Relaxed structures from a DFT study of these cases:
- the reaction SiMe3(OMe) → SiMe3* + OMe* (with further changes of bonds; SiMe3(OMe) = methoxytrimethylsilane) on amorphous HfO2 with 6.7 OH per nm²
- the reaction O-H* + SiMe3(OMe) → O-SiMe3* + MeOH (SiMe3(OMe) = methoxytrimethylsilane) on amorphous HfO2 with 6.7 OH per nm²
- methoxytrimethylsilane adsorbed on amorphous HfO2 with 6.7 OH per nm²

They can include metastable forms and reference structures, such as a clean host or a free molecule. Learned potentials proposed many of the starting structures, and made any amorphous part.

A slab (C4H26Hf28O64Si), relaxed in r2SCAN+rVV10 with the first 49 atoms held:
123
Lattice="11.0452 0 0 -0.3012 10.8186 0 0 0 32.5" pbc="T T F"
H 3.936 6.808 6
O 4.146 7.474 6.655
H 0.503 1.544 7.021
H 2.618 3.776 7.006
O 1.034 0.885 7.479
O 1.971 3.436 7.627
H 6.892 8.544 7.691
O 1.544 9.102 7.87
O 9.528 8.735 8.066
Hf 3.057 7.979 8.209
H 4.377 10.627 8.22
O 2.018 6.307 8.3
O 4.565 9.685 8.312
O 6.901 8.256 8.61
Hf -0.088 9.996 8.558
O 10.165 4.413 8.75
Hf 2.333 1.742 8.914
O 4.261 1.958 8.916
Hf 1.026 4.792 8.981
H 6.879 6.044 8.958
O 9.872 0.572 9.287
O 6.962 5.309 9.578
O 7.57 2.533 9.751
Hf 8.725 8.243 9.782
O 1.72 0.124 9.932
Hf 5.617 9.168 10.042
O 1.548 3.061 10.13
Hf 8.717 4.309 10.109
O 3.958 7.954 10.117
Hf 5.618 2.347 10.356
O 9.403 6.454 10.39
O 10.53 9.066 10.431
O 5.564 0.263 10.567
Hf 8.797 1.012 10.78
O 7.66 9.826 10.836
O 0.983 5.385 10.872
O 5.046 4.194 10.951
O 6.887 7.56 10.973
O 9.74 2.813 11.216
Hf 6.206 5.764 11.69
O 1.466 8.172 11.661
Hf 0.732 10.249 11.7
Hf -0.152 6.857 11.828
Hf 0.517 3.438 11.92
O 7.726 4.499 11.956
O 4.279 2.08 12.061
O 6.846 1.814 12.203
Hf 3.387 7.977 12.179
O 5.192 9.052 12.168
O 9.963 0.162 12.248
O 0.984 1.48 12.34
O 4.174 6.112 12.331
O 2.796 10.163 12.54
Hf 5.176 0.301 12.642
O 10.295 5.038 12.588
Hf 4.024 4.001 12.763
O 9.396 8.089 12.793
Hf 7.371 8.721 12.765
O 2.086 3.874 13.166
O 6.724 6.893 13.47
O 6.681 10.468 13.549
Hf 7.477 3.114 13.608
O 5.768 4.232 13.611
O 0.451 9.893 13.719
O 0.388 6.865 13.918
Hf 10.775 1.059 13.975
O -0.084 3.155 14.225
O 3.011 8.109 14.248
O 8.849 1.716 14.257
O 4.379 0.199 14.507
Hf 10.221 5.151 14.571
Hf 10.146 8.579 14.74
Hf 2.237 10.078 14.744
O 8.275 4.697 14.789
H 5.806 4.826 14.935
O 7.941 8.755 14.863
O 3.199 5.206 15.021
O 1.545 1.227 15.081
O 6.557 1.877 15.133
Hf 7.933 0.149 15.247
Hf 1.854 3.319 15.161
O 3.888 2.864 15.314
Hf 7.407 6.682 15.365
Hf 1.923 6.801 15.38
O 9.655 10.498 15.352
O 9.447 6.822 15.623
O 0.735 5.045 15.823
O 5.893 5.264 15.857
O 0.977 8.61 15.868
Hf 4.912 1.3 16.089
O 6.07 10.562 16.62
H 9.658 2.982 16.722
O 3.078 10.66 16.7
H 7.883 3.086 16.77
Hf 4.175 4.656 16.794
H 5.93 9.615 16.809
O 6.567 7.621 16.933
O 8.657 1.236 17.249
O 2.951 6.445 17.178
C 8.759 2.67 17.261
O 2.326 3.597 17.254
H 2.463 10.712 17.437
H 0.635 0.851 17.463
H 5.989 7.097 17.509
O 5.021 2.778 17.626
H 1.662 4.205 17.6
H 9.969 9.061 17.657
H 8.19 9.042 17.756
H 3.167 6.91 17.99
C 9.105 9.41 18.228
H 8.814 3.039 18.289
Si 9.493 0.424 18.487
C 0.216 1.001 18.464
H 5.287 2.766 18.546
O 4.911 5.511 18.49
H 0.347 2.052 18.727
H 5.678 5.169 18.953
H 0.803 0.411 19.175
H 9.154 8.926 19.209
H 7.589 0.542 20.049
C 8.63 0.875 20.081
H 8.642 1.944 20.3
H 9.111 0.369 20.922

A slab (C4H26Hf28O64Si), relaxed in r2SCAN+rVV10 with the first 49 atoms held:
123
Lattice="11.0452 0 0 -0.3012 10.8186 0 0 0 32.5" pbc="T T F"
H 3.936 6.808 6
O 4.146 7.474 6.655
H 0.503 1.544 7.021
H 2.618 3.776 7.006
O 1.034 0.885 7.479
O 1.971 3.436 7.627
H 6.892 8.544 7.691
O 1.544 9.102 7.87
O 9.528 8.735 8.066
Hf 3.057 7.979 8.209
H 4.377 10.627 8.22
O 2.018 6.307 8.3
O 4.565 9.685 8.312
O 6.901 8.256 8.61
Hf -0.088 9.996 8.558
O 10.165 4.413 8.75
Hf 2.333 1.742 8.914
O 4.261 1.958 8.916
Hf 1.026 4.792 8.981
H 6.879 6.044 8.958
O 9.872 0.572 9.287
O 6.962 5.309 9.578
O 7.57 2.533 9.751
Hf 8.725 8.243 9.782
O 1.72 0.124 9.932
Hf 5.617 9.168 10.042
O 1.548 3.061 10.13
Hf 8.717 4.309 10.109
O 3.958 7.954 10.117
Hf 5.618 2.347 10.356
O 9.403 6.454 10.39
O 10.53 9.066 10.431
O 5.564 0.263 10.567
Hf 8.797 1.012 10.78
O 7.66 9.826 10.836
O 0.983 5.385 10.872
O 5.046 4.194 10.951
O 6.887 7.56 10.973
O 9.74 2.813 11.216
Hf 6.206 5.764 11.69
O 1.466 8.172 11.661
Hf 0.732 10.249 11.7
Hf -0.152 6.857 11.828
Hf 0.517 3.438 11.92
O 7.726 4.499 11.956
O 4.279 2.08 12.061
O 6.846 1.814 12.203
Hf 3.387 7.977 12.179
O 5.192 9.052 12.168
O 9.966 0.162 12.246
O 0.986 1.481 12.341
O 4.175 6.112 12.331
O 2.798 10.164 12.541
Hf 5.176 0.3 12.641
O 10.295 5.038 12.59
Hf 4.026 3.999 12.769
O 9.396 8.09 12.793
Hf 7.37 8.722 12.767
O 2.084 3.881 13.164
O 6.727 6.894 13.472
Hf 7.478 3.117 13.602
O 5.774 4.241 13.608
O 6.681 10.469 13.553
O 0.453 9.894 13.719
O 0.388 6.866 13.918
Hf 10.776 1.059 13.975
O 8.85 1.717 14.247
O -0.082 3.154 14.226
O 3.012 8.111 14.248
O 4.383 0.197 14.508
Hf 10.224 5.149 14.573
Hf 10.146 8.578 14.738
Hf 2.239 10.079 14.744
O 8.279 4.692 14.793
H 5.812 4.826 14.934
O 7.941 8.755 14.864
O 3.2 5.216 15.017
O 1.55 1.228 15.077
O 6.564 1.888 15.139
Hf 7.937 0.157 15.248
Hf 1.855 3.319 15.155
O 3.894 2.873 15.281
O 9.657 10.496 15.346
Hf 7.409 6.684 15.368
Hf 1.921 6.805 15.379
O 9.449 6.821 15.623
O 0.739 5.046 15.823
O 5.898 5.262 15.858
O 0.978 8.613 15.868
Hf 4.911 1.312 16.08
H 8.316 3.115 16.496
O 6.076 10.585 16.627
O 3.082 10.668 16.699
Hf 4.175 4.663 16.785
H 5.933 9.641 16.825
O 6.572 7.62 16.936
O 8.734 1.23 17.226
O 2.33 3.595 17.248
O 2.951 6.446 17.178
H 0.704 0.769 17.405
C 8.532 2.638 17.447
H 2.466 10.723 17.435
H 5.995 7.098 17.515
O 4.988 2.771 17.635
H 1.663 4.208 17.581
H 9.996 9.016 17.642
H 8.217 9.037 17.739
H 9.434 3.085 17.877
H 3.164 6.906 17.993
H 7.686 2.796 18.12
C 9.14 9.389 18.209
C 0.305 0.931 18.411
Si 9.568 0.403 18.456
O 4.902 5.502 18.492
H 5.003 2.729 18.592
H 0.476 1.976 18.675
H 5.671 5.138 18.935
H 0.878 0.319 19.116
H 9.178 8.911 19.193
H 7.689 0.628 20.046
C 8.749 0.891 20.061
H 8.833 1.958 20.277
H 9.21 0.352 20.892

A slab (C4H26Hf28O64Si), relaxed in r2SCAN+rVV10 with the first 49 atoms held:
123
Lattice="11.0452 0 0 -0.3012 10.8186 0 0 0 32.5" pbc="T T F"
H 3.936 6.808 6
O 4.146 7.474 6.655
H 0.503 1.544 7.021
H 2.618 3.776 7.006
O 1.034 0.885 7.479
O 1.971 3.436 7.627
H 6.892 8.544 7.691
O 1.544 9.102 7.87
O 9.528 8.735 8.066
Hf 3.057 7.979 8.209
H 4.377 10.627 8.22
O 2.018 6.307 8.3
O 4.565 9.685 8.312
O 6.901 8.256 8.61
Hf -0.088 9.996 8.558
O 10.165 4.413 8.75
Hf 2.333 1.742 8.914
O 4.261 1.958 8.916
Hf 1.026 4.792 8.981
H 6.879 6.044 8.958
O 9.872 0.572 9.287
O 6.962 5.309 9.578
O 7.57 2.533 9.751
Hf 8.725 8.243 9.782
O 1.72 0.124 9.932
Hf 5.617 9.168 10.042
O 1.548 3.061 10.13
Hf 8.717 4.309 10.109
O 3.958 7.954 10.117
Hf 5.618 2.347 10.356
O 9.403 6.454 10.39
O 10.53 9.066 10.431
O 5.564 0.263 10.567
Hf 8.797 1.012 10.78
O 7.66 9.826 10.836
O 0.983 5.385 10.872
O 5.046 4.194 10.951
O 6.887 7.56 10.973
O 9.74 2.813 11.216
Hf 6.206 5.764 11.69
O 1.466 8.172 11.661
Hf 0.732 10.249 11.7
Hf -0.152 6.857 11.828
Hf 0.517 3.438 11.92
O 7.726 4.499 11.956
O 4.279 2.08 12.061
O 6.846 1.814 12.203
Hf 3.387 7.977 12.179
O 5.192 9.052 12.168
O 9.971 0.159 12.251
O 0.986 1.481 12.341
O 4.175 6.114 12.33
Hf 5.154 0.299 12.636
O 10.296 5.038 12.596
O 2.799 10.177 12.55
Hf 7.384 8.699 12.746
Hf 4.027 4.001 12.771
O 9.409 8.092 12.791
O 2.086 3.88 13.158
O 6.742 6.885 13.471
O 6.691 10.459 13.494
Hf 7.484 3.13 13.601
O 5.776 4.249 13.609
O 0.457 9.905 13.728
O 0.395 6.868 13.919
Hf 10.793 1.062 13.985
O 8.86 1.717 14.222
O -0.073 3.155 14.232
O 3.019 8.11 14.243
O 4.437 0.153 14.531
Hf 10.225 5.152 14.581
Hf 10.164 8.596 14.749
O 8.286 4.691 14.813
O 7.945 8.767 14.837
Hf 2.255 10.089 14.76
H 5.797 4.88 14.92
O 3.196 5.196 15.018
Hf 7.92 0.138 15.144
O 1.569 1.226 15.075
O 6.577 1.875 15.1
Hf 1.862 3.329 15.157
O 3.894 2.852 15.273
Hf 7.42 6.707 15.383
Hf 1.934 6.801 15.377
O 9.634 10.519 15.386
O 9.463 6.842 15.618
O 0.739 5.046 15.835
O 5.877 5.324 15.84
O 0.995 8.621 15.862
Hf 4.934 1.342 16.087
H 8.546 2.392 16.714
O 3.119 10.694 16.711
O 6.243 10.697 16.71
Hf 4.195 4.662 16.807
O 6.616 7.683 16.939
H 6.136 9.759 16.964
O 2.356 3.574 17.247
O 2.969 6.46 17.167
H 10.207 2.349 17.313
H 6.064 7.167 17.546
H 2.51 10.761 17.452
C 9.164 2.17 17.591
O 5.089 2.825 17.581
H 1.69 4.16 17.626
H 7.592 5.01 17.649
H 9.08 1.11 17.849
H 9.304 5.401 17.904
H 3.169 6.914 17.989
H 5.78 2.895 18.27
C 8.401 5.016 18.387
O 4.902 5.504 18.506
Si 8.62 3.279 18.987
H 5.512 5.039 19.083
H 8.123 5.712 19.18
H 7.069 0.742 19.403
O 7.074 2.829 19.466
C 6.83 1.564 20.083
H 10.767 3.522 20.161
H 5.77 1.513 20.335
C 9.782 3.135 20.435
H 9.921 2.099 20.749
H 7.413 1.46 21.001
H 9.427 3.708 21.294

A slab (C4H26Hf28O64Si), relaxed in r2SCAN+rVV10 with the first 49 atoms held:
123
Lattice="11.0452 0 0 -0.3012 10.8186 0 0 0 32.5" pbc="T T F"
H 3.936 6.808 6
O 4.146 7.474 6.655
H 0.503 1.544 7.021
H 2.618 3.776 7.006
O 1.034 0.885 7.479
O 1.971 3.436 7.627
H 6.892 8.544 7.691
O 1.544 9.102 7.87
O 9.528 8.735 8.066
Hf 3.057 7.979 8.209
H 4.377 10.627 8.22
O 2.018 6.307 8.3
O 4.565 9.685 8.312
O 6.901 8.256 8.61
Hf -0.088 9.996 8.558
O 10.165 4.413 8.75
Hf 2.333 1.742 8.914
O 4.261 1.958 8.916
Hf 1.026 4.792 8.981
H 6.879 6.044 8.958
O 9.872 0.572 9.287
O 6.962 5.309 9.578
O 7.57 2.533 9.751
Hf 8.725 8.243 9.782
O 1.72 0.124 9.932
Hf 5.617 9.168 10.042
O 1.548 3.061 10.13
Hf 8.717 4.309 10.109
O 3.958 7.954 10.117
Hf 5.618 2.347 10.356
O 9.403 6.454 10.39
O 10.53 9.066 10.431
O 5.564 0.263 10.567
Hf 8.797 1.012 10.78
O 7.66 9.826 10.836
O 0.983 5.385 10.872
O 5.046 4.194 10.951
O 6.887 7.56 10.973
O 9.74 2.813 11.216
Hf 6.206 5.764 11.69
O 1.466 8.172 11.661
Hf 0.732 10.249 11.7
Hf -0.152 6.857 11.828
Hf 0.517 3.438 11.92
O 7.726 4.499 11.956
O 4.279 2.08 12.061
O 6.846 1.814 12.203
Hf 3.387 7.977 12.179
O 5.192 9.052 12.168
O 9.971 0.159 12.251
O 0.987 1.481 12.341
O 4.175 6.114 12.331
Hf 5.155 0.299 12.636
O 10.296 5.038 12.596
O 2.799 10.178 12.55
Hf 7.384 8.699 12.747
Hf 4.027 4.001 12.773
O 9.409 8.093 12.791
O 2.086 3.881 13.158
O 6.743 6.885 13.471
O 6.691 10.459 13.494
Hf 7.485 3.13 13.601
O 5.777 4.25 13.609
O 0.457 9.905 13.729
O 0.395 6.868 13.919
Hf 10.793 1.062 13.985
O 8.86 1.717 14.223
O -0.073 3.155 14.232
O 3.02 8.111 14.243
O 4.438 0.151 14.531
Hf 10.226 5.153 14.581
Hf 10.164 8.596 14.75
O 8.287 4.691 14.814
O 7.945 8.767 14.837
Hf 2.255 10.088 14.76
H 5.8 4.879 14.919
O 3.197 5.198 15.017
Hf 7.92 0.138 15.144
O 1.568 1.226 15.076
O 6.578 1.876 15.099
Hf 1.862 3.328 15.156
O 3.894 2.852 15.264
Hf 7.421 6.707 15.384
Hf 1.935 6.802 15.376
O 9.634 10.519 15.385
O 9.464 6.842 15.618
O 0.74 5.046 15.835
O 5.879 5.323 15.84
O 0.995 8.622 15.862
Hf 4.933 1.344 16.085
H 8.58 2.391 16.707
O 3.117 10.697 16.711
O 6.242 10.7 16.71
Hf 4.197 4.665 16.806
O 6.62 7.681 16.943
H 6.134 9.763 16.967
O 2.359 3.573 17.244
O 2.969 6.462 17.167
H 10.228 2.321 17.338
H 2.508 10.767 17.45
H 6.068 7.163 17.55
C 9.177 2.155 17.595
O 5.086 2.828 17.577
H 1.695 4.162 17.622
H 7.624 4.995 17.626
H 9.074 1.094 17.842
H 9.329 5.383 17.919
H 3.169 6.915 17.989
H 5.783 2.894 18.261
C 8.416 5.001 18.382
O 4.903 5.508 18.504
Si 8.62 3.262 18.986
H 5.513 5.039 19.079
H 8.121 5.697 19.17
H 7.142 0.726 19.448
O 7.07 2.814 19.449
C 6.822 1.559 20.082
H 10.759 3.481 20.187
H 5.748 1.475 20.251
C 9.764 3.112 20.448
H 9.881 2.075 20.771
H 7.335 1.503 21.044
H 9.407 3.696 21.3

A slab (C4H26Hf28O64Si), relaxed in r2SCAN+rVV10 with the first 49 atoms held:
123
Lattice="11.0452 0 0 -0.3012 10.8186 0 0 0 32.5" pbc="T T F"
H 3.936 6.808 6
O 4.146 7.474 6.655
H 0.503 1.544 7.021
H 2.618 3.776 7.006
O 1.034 0.885 7.479
O 1.971 3.436 7.627
H 6.892 8.544 7.691
O 1.544 9.102 7.87
O 9.528 8.735 8.066
Hf 3.057 7.979 8.209
H 4.377 10.627 8.22
O 2.018 6.307 8.3
O 4.565 9.685 8.312
O 6.901 8.256 8.61
Hf -0.088 9.996 8.558
O 10.165 4.413 8.75
Hf 2.333 1.742 8.914
O 4.261 1.958 8.916
Hf 1.026 4.792 8.981
H 6.879 6.044 8.958
O 9.872 0.572 9.287
O 6.962 5.309 9.578
O 7.57 2.533 9.751
Hf 8.725 8.243 9.782
O 1.72 0.124 9.932
Hf 5.617 9.168 10.042
O 1.548 3.061 10.13
Hf 8.717 4.309 10.109
O 3.958 7.954 10.117
Hf 5.618 2.347 10.356
O 9.403 6.454 10.39
O 10.53 9.066 10.431
O 5.564 0.263 10.567
Hf 8.797 1.012 10.78
O 7.66 9.826 10.836
O 0.983 5.385 10.872
O 5.046 4.194 10.951
O 6.887 7.56 10.973
O 9.74 2.813 11.216
Hf 6.206 5.764 11.69
O 1.466 8.172 11.661
Hf 0.732 10.249 11.7
Hf -0.152 6.857 11.828
Hf 0.517 3.438 11.92
O 7.726 4.499 11.956
O 4.279 2.08 12.061
O 6.846 1.814 12.203
Hf 3.387 7.977 12.179
O 5.192 9.052 12.168
O 9.967 0.163 12.246
O 0.989 1.482 12.342
O 4.174 6.111 12.334
O 2.795 10.165 12.541
Hf 5.179 0.3 12.644
O 10.293 5.038 12.587
Hf 4.026 3.994 12.766
O 9.396 8.092 12.795
Hf 7.371 8.719 12.765
O 2.085 3.894 13.167
O 6.725 6.893 13.47
O 6.686 10.467 13.548
Hf 7.475 3.115 13.607
O 5.769 4.239 13.615
O 0.452 9.893 13.72
O 0.386 6.864 13.913
Hf 10.775 1.06 13.974
O -0.081 3.155 14.221
O 3.012 8.111 14.246
O 8.851 1.719 14.257
O 4.386 0.189 14.508
Hf 10.22 5.148 14.57
Hf 10.146 8.581 14.741
Hf 2.239 10.084 14.743
O 8.273 4.699 14.792
H 5.79 4.846 14.936
O 7.938 8.752 14.868
O 3.197 5.212 15.047
O 1.543 1.226 15.083
O 6.558 1.876 15.124
Hf 7.931 0.153 15.246
Hf 1.857 3.322 15.158
O 3.88 2.857 15.282
O 9.653 10.499 15.35
Hf 7.417 6.679 15.365
Hf 1.918 6.801 15.365
O 9.455 6.821 15.62
O 0.733 5.044 15.822
O 5.881 5.285 15.859
O 0.977 8.609 15.869
Hf 4.91 1.313 16.087
O 6.067 10.57 16.618
H 9.653 2.993 16.737
O 3.076 10.673 16.703
H 7.877 3.084 16.757
Hf 4.181 4.668 16.814
H 5.919 9.627 16.815
O 6.611 7.604 16.963
O 8.656 1.24 17.249
O 2.942 6.481 17.186
C 8.748 2.676 17.263
O 2.335 3.601 17.251
H 0.635 0.864 17.45
H 2.444 10.776 17.421
O 5.032 2.791 17.592
H 1.66 4.202 17.589
H 6.109 7.028 17.557
H 8.216 9.043 17.742
H 9.996 9.071 17.674
H 3.023 7.063 17.942
C 9.121 9.418 18.229
H 8.778 3.046 18.29
H 5.442 2.959 18.444
Si 9.5 0.433 18.486
C 0.222 1.013 18.453
O 4.976 5.297 18.559
H 0.357 2.063 18.719
H 0.812 0.42 19.159
H 4.676 5.924 19.216
H 9.153 8.936 19.212
H 7.612 0.545 20.073
C 8.651 0.883 20.087
H 8.655 1.954 20.3
H 9.148 0.385 20.923

A slab (C4H26Hf28O64Si), relaxed in r2SCAN+rVV10 with the first 49 atoms held:
123
Lattice="11.0452 0 0 -0.3012 10.8186 0 0 0 32.5" pbc="T T F"
H 3.936 6.808 6
O 4.146 7.474 6.655
H 0.503 1.544 7.021
H 2.618 3.776 7.006
O 1.034 0.885 7.479
O 1.971 3.436 7.627
H 6.892 8.544 7.691
O 1.544 9.102 7.87
O 9.528 8.735 8.066
Hf 3.057 7.979 8.209
H 4.377 10.627 8.22
O 2.018 6.307 8.3
O 4.565 9.685 8.312
O 6.901 8.256 8.61
Hf -0.088 9.996 8.558
O 10.165 4.413 8.75
Hf 2.333 1.742 8.914
O 4.261 1.958 8.916
Hf 1.026 4.792 8.981
H 6.879 6.044 8.958
O 9.872 0.572 9.287
O 6.962 5.309 9.578
O 7.57 2.533 9.751
Hf 8.725 8.243 9.782
O 1.72 0.124 9.932
Hf 5.617 9.168 10.042
O 1.548 3.061 10.13
Hf 8.717 4.309 10.109
O 3.958 7.954 10.117
Hf 5.618 2.347 10.356
O 9.403 6.454 10.39
O 10.53 9.066 10.431
O 5.564 0.263 10.567
Hf 8.797 1.012 10.78
O 7.66 9.826 10.836
O 0.983 5.385 10.872
O 5.046 4.194 10.951
O 6.887 7.56 10.973
O 9.74 2.813 11.216
Hf 6.206 5.764 11.69
O 1.466 8.172 11.661
Hf 0.732 10.249 11.7
Hf -0.152 6.857 11.828
Hf 0.517 3.438 11.92
O 7.726 4.499 11.956
O 4.279 2.08 12.061
O 6.846 1.814 12.203
Hf 3.387 7.977 12.179
O 5.192 9.052 12.168
O 9.967 0.163 12.254
O 0.985 1.48 12.341
O 4.173 6.113 12.33
Hf 5.153 0.299 12.634
O 10.295 5.038 12.593
O 2.798 10.181 12.55
Hf 7.378 8.693 12.75
Hf 4.028 4.002 12.775
O 9.4 8.092 12.79
O 2.087 3.882 13.159
O 6.732 6.88 13.471
O 6.69 10.458 13.495
Hf 7.484 3.127 13.605
O 5.779 4.244 13.61
O 0.453 9.902 13.727
O 0.384 6.883 13.91
Hf 10.79 1.06 13.985
O 8.858 1.717 14.243
O -0.076 3.152 14.231
O 3.021 8.116 14.238
O 4.438 0.15 14.533
Hf 10.229 5.154 14.576
Hf 10.156 8.591 14.747
O 8.287 4.686 14.824
O 7.935 8.754 14.844
Hf 2.249 10.089 14.759
H 5.797 4.856 14.94
O 3.215 5.208 15.016
Hf 7.915 0.132 15.146
O 1.566 1.22 15.076
O 6.573 1.872 15.101
Hf 1.858 3.328 15.162
O 3.898 2.859 15.267
Hf 7.421 6.685 15.384
Hf 1.933 6.805 15.364
O 9.628 10.51 15.379
O 9.463 6.833 15.628
O 0.767 5.064 15.781
O 5.88 5.299 15.857
O 0.992 8.62 15.86
Hf 4.925 1.345 16.077
H 9.428 2.42 16.709
O 3.119 10.691 16.71
O 6.248 10.719 16.724
Hf 4.166 4.687 16.81
O 6.682 7.603 16.998
H 6.142 9.797 17.022
O 2.358 3.561 17.23
O 2.963 6.489 17.161
H 2.511 10.765 17.451
H 10.694 1.531 17.573
O 5.068 2.83 17.596
H 6.081 7.096 17.567
C 9.721 2.016 17.685
H 1.616 3.967 17.715
H 7.696 4.362 17.865
H 9 1.239 17.964
H 3.223 6.971 17.95
H 10.192 6.322 18.131
H 5.707 2.901 18.306
O -0.103 4.416 18.509
O 4.901 5.571 18.483
H 0.861 6.217 18.564
C -0.13 5.816 18.777
Si 9.72 3.384 18.943
C 8.066 4.265 18.891
H 5.643 5.214 18.976
H 8.102 5.263 19.336
H 7.343 3.679 19.471
H 10.672 6.016 19.826
H -0.036 2.247 20.718
C 10.041 2.75 20.665
H 9.275 2.035 20.977
H 10.051 3.564 21.395

A slab (C4H26Hf28O64Si), relaxed in r2SCAN+rVV10 with the first 49 atoms held:
123
Lattice="11.0452 0 0 -0.3012 10.8186 0 0 0 32.5" pbc="T T F"
H 3.936 6.808 6
O 4.146 7.474 6.655
H 0.503 1.544 7.021
H 2.618 3.776 7.005
O 1.034 0.885 7.479
O 1.971 3.436 7.627
H 6.892 8.544 7.691
O 1.544 9.102 7.87
O 9.528 8.735 8.066
Hf 3.057 7.979 8.209
H 4.377 10.627 8.22
O 2.018 6.307 8.3
O 4.565 9.685 8.312
O 6.901 8.256 8.61
Hf -0.088 9.996 8.558
O 10.165 4.413 8.75
Hf 2.333 1.742 8.914
O 4.261 1.958 8.916
Hf 1.026 4.792 8.981
H 6.879 6.044 8.958
O 9.872 0.572 9.287
O 6.962 5.309 9.578
O 7.57 2.533 9.751
Hf 8.725 8.243 9.782
O 1.72 0.124 9.932
Hf 5.617 9.168 10.042
O 1.548 3.061 10.13
Hf 8.717 4.309 10.109
O 3.958 7.954 10.117
Hf 5.618 2.347 10.356
O 9.403 6.454 10.39
O 10.53 9.066 10.431
O 5.564 0.263 10.567
Hf 8.797 1.012 10.78
O 7.66 9.826 10.836
O 0.983 5.385 10.872
O 5.046 4.194 10.951
O 6.887 7.56 10.973
O 9.74 2.813 11.216
Hf 6.206 5.764 11.69
O 1.466 8.172 11.661
Hf 0.732 10.249 11.7
Hf -0.152 6.857 11.828
Hf 0.517 3.438 11.92
O 7.726 4.499 11.956
O 4.279 2.08 12.061
O 6.846 1.814 12.203
Hf 3.387 7.977 12.179
O 5.192 9.052 12.168
O 9.962 0.165 12.262
O 0.983 1.48 12.339
O 4.172 6.115 12.328
Hf 5.166 0.301 12.633
O 10.296 5.039 12.594
O 2.799 10.175 12.552
Hf 4.014 4.003 12.741
O 9.413 8.1 12.783
Hf 7.385 8.681 12.756
O 2.085 3.861 13.165
O 6.778 6.862 13.483
O 6.689 10.452 13.493
Hf 7.476 3.139 13.616
O 5.752 4.243 13.592
O 0.456 9.91 13.731
O 0.394 6.872 13.914
Hf 10.79 1.069 13.99
O 8.859 1.732 14.248
O -0.076 3.16 14.238
O 3.014 8.106 14.242
O 4.424 0.178 14.525
Hf 10.197 5.161 14.578
Hf 10.154 8.605 14.744
O 8.269 4.689 14.803
H 5.723 4.946 14.836
O 7.971 8.782 14.84
Hf 2.254 10.089 14.754
O 3.166 5.181 15.021
Hf 7.917 0.14 15.136
O 1.575 1.231 15.074
O 6.568 1.886 15.105
Hf 1.847 3.334 15.169
O 3.893 2.862 15.359
Hf 1.914 6.807 15.365
O 9.638 10.536 15.399
Hf 7.385 6.744 15.461
O 9.454 6.858 15.6
O 0.716 5.058 15.837
O 5.793 5.365 15.772
O 0.997 8.616 15.868
Hf 4.949 1.301 16.103
O 6.199 7.966 16.597
O 3.122 10.655 16.708
O 6.234 10.679 16.679
Hf 4.188 4.629 16.766
H 6.106 9.697 16.805
H 5.446 7.546 17.025
O 3.006 6.456 17.16
O 2.323 3.627 17.275
H 8.068 3.842 17.283
H 2.513 10.709 17.449
O 5.035 2.776 17.624
H 1.646 4.239 17.587
H 9.486 4.886 17.581
O 7.702 5.876 17.576
C 8.449 4.691 17.858
H 6.783 5.737 17.921
H 3.034 6.919 18
H 5.522 2.899 18.441
O 5.155 5.378 18.443
H 8.405 4.477 18.929
Si 5.029 5.679 20.044
H 3.406 7.582 19.979
H 6.516 7.656 19.98
H 2.551 6.028 20.073
C 3.428 6.581 20.422
H 7.42 6.232 20.474
C 6.462 6.746 20.583
H 4.215 3.412 20.655
H 5.974 3.51 20.815
C 5.039 4.055 20.976
H 3.311 6.72 21.5
H 6.363 7.041 21.631
H 4.94 4.205 22.054
